Relaxed surfaces of Mn11Pd21 (P4/mmm)

Miller indices refer to the conventional cell with roughly a = 8.0 Å, c = 7.4 Å. A slab's termination, or an adsorbate's site, needn't be the most stable one. Unless it was free, the lattice is the bulk crystal's, which may come from another functional.

A (101) slab (22 Mn and 42 Pd atoms, net moment 45.2 μB), relaxed in r2SCAN with the first 32 atoms held:
64
Lattice="7.9745 0 0 0 10.9266 0 0 0 23.9241" pbc="T T F"
Pd 0 2.197 9.926
Pd 3.987 2.197 9.926
Pd 0 4.919 9.904
Pd 0 7.66 9.926
Mn 3.987 7.66 9.926
Pd 3.987 10.333 9.899
Pd 0 10.401 9.948
Pd 3.987 4.987 9.953
Mn 2.051 0.784 11.25
Mn 5.923 0.784 11.25
Pd 1.969 3.514 11.332
Pd 6.005 3.514 11.332
Mn 1.972 6.221 11.274
Mn 6.003 6.221 11.274
Pd 1.986 8.952 11.305
Pd 5.989 8.952 11.305
Pd 0 1.997 12.641
Pd 3.987 7.459 12.592
Pd 3.987 2.041 12.712
Mn 0 4.75 12.652
Pd 3.987 4.75 12.652
Pd 0 7.503 12.663
Mn 0 10.213 12.652
Pd 3.987 10.213 12.652
Pd 1.986 0.548 13.998
Pd 5.989 0.548 13.998
Mn 1.972 3.279 14.03
Mn 6.003 3.279 14.03
Pd 1.969 5.986 13.971
Pd 6.005 5.986 13.971
Mn 2.051 8.716 14.054
Mn 5.923 8.716 14.054
Pd 3.987 2.309 7.243
Pd 3.987 10.457 7.234
Pd 0 2.611 7.291
Pd 3.987 5.01 7.269
Mn 0 5.244 7.304
Pd 0 8.043 7.267
Mn 0 10.734 7.296
Pd 3.987 7.785 7.355
Pd 1.977 0.888 8.487
Pd 5.997 0.888 8.487
Pd 1.978 6.371 8.524
Pd 5.997 6.371 8.524
Mn 2.08 3.611 8.592
Mn 5.894 3.611 8.592
Mn 2.005 9.117 8.558
Mn 5.969 9.117 8.558
Pd 0 9.981 15.337
Pd 0 1.813 15.442
Mn 3.987 1.843 15.426
Pd 0 4.532 15.421
Pd 3.987 4.549 15.406
Pd 0 7.266 15.448
Pd 3.987 7.309 15.458
Pd 3.987 10.13 15.512
Mn 1.883 0.391 16.633
Mn 6.092 0.391 16.633
Pd 2.05 3.088 16.64
Pd 5.924 3.088 16.64
Mn 2.009 5.901 16.572
Mn 5.966 5.901 16.572
Pd 1.984 8.657 16.677
Pd 5.991 8.657 16.677
